Relaxed surfaces of Bi3ScS6 (R-3)

Miller indices refer to the conventional cell with roughly a = 11.8 Å, c = 13.4 Å. A slab's termination, or an adsorbate's site, needn't be the most stable one. Unless it was free, the lattice is the bulk crystal's, which may come from another functional.

A (10-11) slab (24 Bi, 48 S and 8 Sc atoms), relaxed in r2SCAN+rVV10 with the first 38 atoms held:
80
Lattice="8.0621 0 0 0.976 16.0947 0 0 0 30.9613" pbc="T T F"
S 3.545 6.753 11.984
S 4.033 14.8 11.984
S 6.467 4.842 12.065
S 6.955 12.889 12.065
Bi 6.175 7.816 12.202
Bi 6.663 15.863 12.202
S 8.089 1.043 13.018
S 8.577 9.09 13.018
Bi 0.375 3.672 13.435
Bi 0.863 11.719 13.435
S 3.326 3.839 13.897
S 3.814 11.886 13.897
S 5.123 0.151 14.799
S 5.611 8.198 14.799
Bi 3.2 6.481 14.943
Bi 3.688 14.529 14.943
S 0.554 6.077 15.158
S 1.042 14.124 15.158
Sc 7.574 0.518 15.481
Sc 8.062 8.566 15.481
S 7.02 3.007 15.804
S 7.508 11.055 15.804
Bi 4.374 2.603 16.018
Bi 4.862 10.651 16.018
S 1.963 0.886 16.162
S 2.451 8.934 16.162
S 4.248 5.245 17.065
S 4.736 13.293 17.065
Bi 7.199 5.412 17.526
Bi 7.687 13.46 17.526
S 7.547 8.042 17.943
S 8.035 16.089 17.943
Bi 1.399 1.269 18.759
Bi 1.887 9.316 18.759
S 1.107 4.243 18.896
S 1.595 12.29 18.896
S 4.029 2.332 18.977
S 4.517 10.379 18.977
S 7.17 2.986 6.878
Sc 0.316 1.078 7.473
S 3.119 8.861 7.957
S 2.605 0.932 8.056
Bi 5.151 2.103 8.503
S 8.228 10.63 8.456
Bi 5.4 9.8 8.699
S 5.164 12.533 8.941
S 4.696 4.625 9.004
S 7.256 0.246 9.384
S 7.404 7.557 9.547
Bi 7.787 12.87 9.536
Bi 7.305 5.011 9.561
Bi 1.766 9.273 10.066
Bi 1.871 0.956 10.74
S 1.546 3.669 10.851
S 2.046 11.938 10.913
S 4.438 1.864 11.192
S 4.831 9.87 11.206
Sc 4.481 12.389 11.412
Sc 3.926 4.435 11.494
Sc 3.648 4.649 19.468
Sc 4.069 12.79 19.549
S 3.136 7.221 19.769
S 3.719 15.309 19.756
S 6.505 13.241 20.048
S 6.029 5.415 20.11
Bi 5.703 8.128 20.221
Bi 6.784 15.906 20.895
S 0.17 1.527 21.414
Bi 0.269 4.073 21.4
Bi 0.763 12.309 21.425
S 8.381 8.838 21.577
S 2.878 4.459 21.957
S 3.386 12.646 22.02
Bi 3.15 15.38 22.263
Bi 2.423 6.981 22.459
S 8.384 14.549 22.505
S 4.969 8.152 22.905
S 4.455 0.223 23.005
Sc 7.258 8.006 23.489
S 0.404 6.099 24.083

A (11-20) slab (18 Bi, 36 S and 6 Sc atoms), relaxed in r2SCAN+rVV10 with the first 26 atoms held:
60
Lattice="8.0621 0 0 -0.976 11.0079 0 0 0 32.2209" pbc="T T F"
S 0.554 1.467 12.276
S 4.029 6.815 12.396
Bi 5.199 9.129 13.029
Bi 1.399 7.383 13.321
S 2.569 9.697 13.954
S 7.02 4.037 14.074
Bi 4.374 4.47 14.222
S 3.326 2.077 14.771
S 7.059 7.659 14.808
Bi 0.375 1.855 15.209
S 6.467 0.055 15.293
S 1.963 5.75 15.376
Sc 4.031 0 16.11
Sc -0.488 5.504 16.11
S 5.123 5.258 16.845
S 0.619 10.953 16.928
Bi 6.711 9.153 17.012
S 0.027 3.349 17.413
S 3.76 8.931 17.45
Bi 2.712 6.538 17.999
S 0.066 6.971 18.147
S 4.517 1.311 18.267
Bi 5.687 3.625 18.9
Bi 1.887 1.879 19.192
S 3.057 4.193 19.825
S 6.532 9.541 19.945
Bi 1.586 2.239 7.703
S 2.536 4.452 8.107
S 6.627 9.464 8.18
Bi 4.088 9.942 8.616
S 7.328 2.129 8.854
S 2.921 7.77 8.986
S 2.507 0.529 9.432
Bi -0.087 7.326 9.429
S 5.973 5.62 9.489
Sc 0.099 0.026 10.143
Sc 3.49 5.572 10.16
S 4.71 10.855 10.977
Bi 7.067 3.749 11.051
S 1.097 5.477 11.194
S -0.376 8.874 11.485
S 4.203 3.485 11.56
Bi 3.136 1.114 12.178
Bi 3.95 9.894 20.043
S 7.462 2.134 20.736
S 2.883 7.523 20.661
S 5.989 5.531 21.027
S 2.376 0.153 21.244
Bi 0.019 7.259 21.17
Sc 3.596 5.436 22.061
Sc 6.987 10.981 22.078
S 1.113 5.388 22.732
Bi 7.173 3.682 22.792
S 4.579 10.479 22.789
S 4.165 3.238 23.235
S -0.242 8.879 23.367
Bi 2.998 1.066 23.605
S 0.459 1.544 24.041
S 4.55 6.556 24.114
Bi 5.5 8.768 24.518
